Relaxed structures from a DFT study of a free-standing (010) film of 6 cation layers cut from polar orthorhombic (Pca21) HfO2; polar axis c, 1×2 cell, bare

They can include metastable forms, forms that only their symmetry keeps from distorting, and reference structures, such as a clean host or a free molecule. Many lattices were held, and may come from another functional. Learned potentials proposed many of the starting structures, and made any amorphous part.

A film (24 Hf and 48 O atoms), relaxed in r2SCAN+rVV10:
72
Lattice="5.0381 0 0 0 10.4495 0 0 0 28.7" pbc="T T F"
O 4.518 0.845 7.02
O 2 1.885 7.019
O 4.52 6.068 7.036
O 2.001 7.108 7.032
Hf 1.143 0.396 7.998
Hf 3.663 2.334 8.002
Hf 1.145 5.624 8.016
Hf 3.663 7.552 8.014
O 4.968 3.871 8.84
O 2.454 4.098 8.822
O 4.969 9.081 8.827
O 2.443 9.305 8.842
O 2.516 1.355 9.415
O 5.036 1.37 9.418
O 2.517 6.582 9.441
O 5.037 6.595 9.448
Hf 3.749 10.275 10.243
Hf 1.233 2.896 10.253
Hf 3.747 5.06 10.275
Hf 1.23 8.108 10.28
O 3.093 3.349 11.215
O 0.553 9.819 11.22
O 0.556 4.606 11.258
O 3.076 8.583 11.262
O 3.136 0.732 11.958
O 0.639 2.022 11.963
O 3.112 5.955 12.012
O 0.616 7.252 12.044
Hf 1.338 0.193 12.9
Hf 3.817 2.487 12.929
Hf 1.279 5.429 12.979
Hf 3.788 7.705 12.986
O 2.533 4.059 13.926
O 0.01 3.838 14.034
O 5.017 9.101 14.021
O 2.527 9.276 13.986
O 0.016 1.153 14.118
O 2.546 1.472 14.285
O 5.024 6.42 14.323
O 2.534 6.663 14.381
Hf 1.229 8.014 15.235
Hf 1.217 2.716 15.344
Hf 3.832 0.064 15.397
Hf 3.745 5.029 15.393
O 2.866 3.423 16.334
O 4.918 1.667 16.426
O 2.674 8.793 16.51
O 0.302 4.277 16.583
O 0.107 9.395 16.624
O 0.566 6.918 16.836
O 2.557 0.901 16.855
O 2.973 6.053 17.071
Hf 4.018 7.795 17.773
Hf 3.713 2.307 17.955
Hf 1.266 5.335 18.03
Hf 1.577 10.028 18.043
O 0.155 0.869 18.802
O 2.28 3.662 18.782
O 4.614 6.199 19.1
O 2.929 8.955 19.087
O 0.378 8.695 19.189
O 2.694 1.047 19.505
O 4.765 3.436 19.46
O 2.041 6.113 19.923
Hf 1.209 2.262 20.315
Hf 4.246 10.124 20.314
Hf 3.401 4.665 20.451
Hf 0.407 7.101 20.741
O 0.152 1.044 21.401
O 2.306 3.413 21.463
O 4.519 8.633 21.576
O 4.575 5.653 21.681

A film (24 Hf and 48 O atoms), relaxed in r2SCAN+rVV10:
72
Lattice="5.0381 0 0 0 10.4495 0 0 0 28.7" pbc="T T F"
O 4.542 0.838 7.045
O 2.025 1.89 7.044
O 2.894 6.094 7.007
O 0.375 7.08 7.01
Hf 1.168 0.393 8.014
Hf 3.687 2.336 8.019
Hf 1.271 5.611 8.002
Hf 3.789 7.562 8.003
O 5.016 3.93 8.711
O 2.499 9.246 8.711
O 2.497 4.042 8.937
O 5.018 9.133 8.939
O 2.521 1.319 9.437
O 0.004 1.403 9.44
O 2.427 6.613 9.428
O 4.947 6.564 9.435
Hf 1.247 2.9 10.264
Hf 3.735 5.072 10.291
Hf 1.217 8.093 10.296
Hf 3.763 10.268 10.251
O 0.544 4.6 11.248
O 3.111 3.337 11.254
O 3.06 8.586 11.25
O 0.563 9.828 11.261
O 3.17 0.721 11.987
O 0.675 2.035 11.996
O 3.08 5.967 12.004
O 0.583 7.236 12.034
Hf 1.358 0.204 12.914
Hf 3.835 2.48 12.948
Hf 1.269 5.419 12.989
Hf 3.777 7.712 12.995
O 2.535 4.066 13.942
O 0.015 3.841 14.049
O 5.012 9.094 14.037
O 2.527 9.271 13.997
O 0.04 1.149 14.148
O 2.567 1.477 14.312
O 5.012 6.42 14.32
O 2.522 6.663 14.379
Hf 1.226 8.014 15.247
Hf 3.838 0.067 15.413
Hf 1.222 2.714 15.361
Hf 3.745 5.031 15.407
O 4.92 1.671 16.448
O 2.869 3.427 16.352
O 2.67 8.794 16.522
O 0.303 4.279 16.594
O 0.107 9.395 16.642
O 0.553 6.913 16.839
O 2.558 0.901 16.873
O 2.965 6.059 17.08
Hf 4.015 7.797 17.786
Hf 3.71 2.307 17.973
Hf 1.263 5.336 18.041
Hf 1.575 10.03 18.058
O 0.152 0.868 18.82
O 2.274 3.663 18.798
O 4.611 6.199 19.109
O 2.926 8.956 19.101
O 0.375 8.694 19.203
O 2.69 1.048 19.524
O 4.759 3.434 19.478
O 2.038 6.115 19.935
Hf 1.204 2.261 20.333
Hf 4.242 10.123 20.33
Hf 3.395 4.665 20.466
Hf 0.403 7.1 20.753
O 0.148 1.042 21.419
O 2.299 3.415 21.48
O 4.514 8.631 21.59
O 4.572 5.653 21.693

A film (24 Hf and 48 O atoms), relaxed in r2SCAN+rVV10:
72
Lattice="5.0381 0 0 0 10.4495 0 0 0 28.2" pbc="T T F"
O 4.54 0.785 7.019
O 2.021 1.821 7.019
O 4.54 6.01 7.019
O 2.021 7.046 7.019
Hf 1.163 0.337 8
Hf 3.682 2.269 8.001
Hf 1.163 5.562 8
Hf 3.682 7.493 8.001
O 4.989 3.805 8.817
O 2.47 4.025 8.818
O 4.989 9.03 8.817
O 2.47 9.25 8.818
O 0.016 1.315 9.424
O 2.535 1.29 9.424
O 0.016 6.54 9.424
O 2.535 6.515 9.424
Hf 1.252 2.838 10.25
Hf 3.771 4.993 10.25
Hf 1.252 8.063 10.25
Hf 3.771 10.217 10.25
O 3.125 3.274 11.205
O 0.606 4.556 11.205
O 3.125 8.499 11.205
O 0.606 9.78 11.205
O 3.156 0.649 11.996
O 0.636 1.956 11.996
O 3.156 5.874 11.996
O 0.636 7.18 11.996
Hf 1.281 0.187 12.943
Hf 3.8 2.419 12.943
Hf 1.281 5.412 12.943
Hf 3.8 7.644 12.943
O 0.014 3.858 13.879
O 2.533 3.972 13.879
O 0.014 9.083 13.879
O 2.533 9.197 13.879
O 0.014 1.246 14.32
O 2.533 1.36 14.32
O 0.014 6.471 14.32
O 2.533 6.585 14.32
Hf 1.281 2.799 15.257
Hf 3.8 5.031 15.257
Hf 1.281 8.024 15.257
Hf 3.8 10.256 15.257
O 3.156 3.262 16.204
O 0.637 4.568 16.204
O 3.156 8.487 16.204
O 0.637 9.793 16.204
O 3.126 0.662 16.994
O 0.606 1.944 16.994
O 3.126 5.887 16.995
O 0.606 7.168 16.994
Hf 1.253 0.226 17.949
Hf 3.772 2.381 17.949
Hf 1.253 5.451 17.949
Hf 3.772 7.605 17.949
O 0.017 3.928 18.776
O 2.536 3.903 18.776
O 2.536 9.128 18.776
O 0.017 9.153 18.776
O 4.99 1.194 19.383
O 2.471 1.413 19.382
O 4.99 6.418 19.383
O 2.471 6.638 19.382
Hf 1.164 2.95 20.199
Hf 3.683 4.882 20.199
Hf 1.164 8.175 20.199
Hf 3.683 10.106 20.199
O 4.541 3.398 21.181
O 2.022 4.434 21.181
O 4.541 8.623 21.181
O 2.022 9.659 21.181
